Relaxed structures: Rh(001) on MgO(001) (rock salt structure)

The metal film is strained to fit the substrate, and the learned potential PET-MAD placed it. DFT then relaxed the substrate's upper half and the film's two nearest planes, with the rest of the film rigid.

The substrate's slab alone (40 Mg and 40 O atoms), relaxed in r2SCAN+rVV10:
80
Lattice="2.9665 8.8994 0 -8.8994 2.9665 0 0 0 25.8127" pbc="T T F"
Mg 0 0 5.54
O -4.45 1.483 5.5
O -1.483 1.483 5.5
Mg -5.933 2.966 5.54
Mg -2.966 2.966 5.54
Mg 0 2.966 5.54
O -7.416 4.45 5.5
O -4.45 4.45 5.5
O -1.483 4.45 5.5
O 1.483 4.45 5.5
Mg -5.933 5.933 5.54
Mg -2.966 5.933 5.54
Mg 0 5.933 5.54
O -4.45 7.416 5.5
O -1.483 7.416 5.5
O 1.483 7.416 5.5
Mg -5.933 8.899 5.54
Mg -2.967 8.899 5.54
Mg 0 8.899 5.54
O -4.45 10.383 5.5
O 0 0 7.622
Mg -4.45 1.483 7.622
Mg -1.483 1.483 7.622
O -5.933 2.967 7.622
O -2.966 2.966 7.622
O 0 2.966 7.622
Mg -7.416 4.45 7.622
Mg -4.45 4.45 7.622
Mg -1.483 4.45 7.622
Mg 1.483 4.45 7.622
O -5.933 5.933 7.622
O -2.966 5.933 7.622
O 0 5.933 7.622
Mg -4.45 7.416 7.622
Mg -1.483 7.416 7.622
Mg 1.483 7.416 7.622
O -5.933 8.899 7.622
O -2.966 8.899 7.622
O 0 8.899 7.622
Mg -4.45 10.383 7.622
Mg 0 0 9.72
O -4.45 1.483 9.72
O -1.483 1.483 9.72
Mg -5.933 2.967 9.72
Mg -2.966 2.966 9.72
Mg 0 2.966 9.72
O -7.416 4.45 9.72
O -4.45 4.45 9.72
O -1.483 4.45 9.72
O 1.483 4.45 9.72
Mg -5.933 5.933 9.72
Mg -2.966 5.933 9.72
Mg 0 5.933 9.72
O -4.45 7.416 9.72
O -1.483 7.416 9.72
O 1.483 7.416 9.72
Mg -5.933 8.899 9.72
Mg -2.966 8.899 9.72
Mg 0 8.899 9.72
O -4.45 10.383 9.72
O 0 0 11.841
Mg -4.45 1.483 11.801
Mg -1.483 1.483 11.801
O -5.933 2.967 11.841
O -2.967 2.966 11.841
O 0 2.966 11.841
Mg -7.416 4.45 11.801
Mg -4.45 4.45 11.801
Mg -1.483 4.45 11.801
Mg 1.483 4.45 11.801
O -5.933 5.933 11.841
O -2.967 5.933 11.841
O 0 5.933 11.841
Mg -4.45 7.416 11.801
Mg -1.483 7.416 11.801
Mg 1.483 7.416 11.801
O -5.933 8.899 11.841
O -2.967 8.899 11.841
O 0 8.899 11.841
Mg -4.45 10.383 11.801

The strained film alone (52 Rh atoms), relaxed in r2SCAN+rVV10:
52
Lattice="2.9665 8.8994 0 -8.8994 2.9665 0 0 0 25.8127" pbc="T T F"
Rh -0.087 1.224 14.077
Rh -3.738 1.68 14.077
Rh -1.685 3.277 14.077
Rh -5.336 3.734 14.077
Rh 0.369 4.875 14.077
Rh -3.282 5.331 14.077
Rh -6.933 5.788 14.077
Rh -1.228 6.928 14.077
Rh -4.879 7.385 14.077
Rh 0.826 8.526 14.077
Rh -2.826 8.982 14.077
Rh -6.477 9.438 14.077
Rh -4.423 11.036 14.077
Rh -1.916 1.451 15.975
Rh -5.567 1.907 15.975
Rh 0.138 3.048 15.975
Rh -3.513 3.504 15.975
Rh -7.164 3.961 15.975
Rh -1.46 5.102 15.975
Rh -5.111 5.558 15.975
Rh 0.594 6.699 15.975
Rh -3.057 7.155 15.975
Rh -6.708 7.612 15.975
Rh 2.648 8.296 15.975
Rh -1.003 8.753 15.975
Rh -4.654 9.209 15.975
Rh -0.091 1.222 17.924
Rh -3.742 1.679 17.924
Rh -1.689 3.276 17.924
Rh -5.34 3.733 17.924
Rh 0.365 4.874 17.924
Rh -3.286 5.33 17.924
Rh -6.937 5.786 17.924
Rh -1.232 6.927 17.924
Rh -4.883 7.384 17.924
Rh 0.821 8.525 17.924
Rh -2.83 8.981 17.924
Rh -6.481 9.437 17.924
Rh -4.427 11.035 17.924
Rh -1.917 1.451 19.818
Rh -5.568 1.907 19.818
Rh 0.137 3.048 19.818
Rh -3.514 3.504 19.818
Rh -7.165 3.961 19.818
Rh -1.461 5.102 19.818
Rh -5.112 5.558 19.818
Rh 0.593 6.699 19.818
Rh -3.058 7.155 19.818
Rh -6.709 7.612 19.818
Rh 2.647 8.296 19.818
Rh -1.004 8.753 19.818
Rh -4.655 9.209 19.818
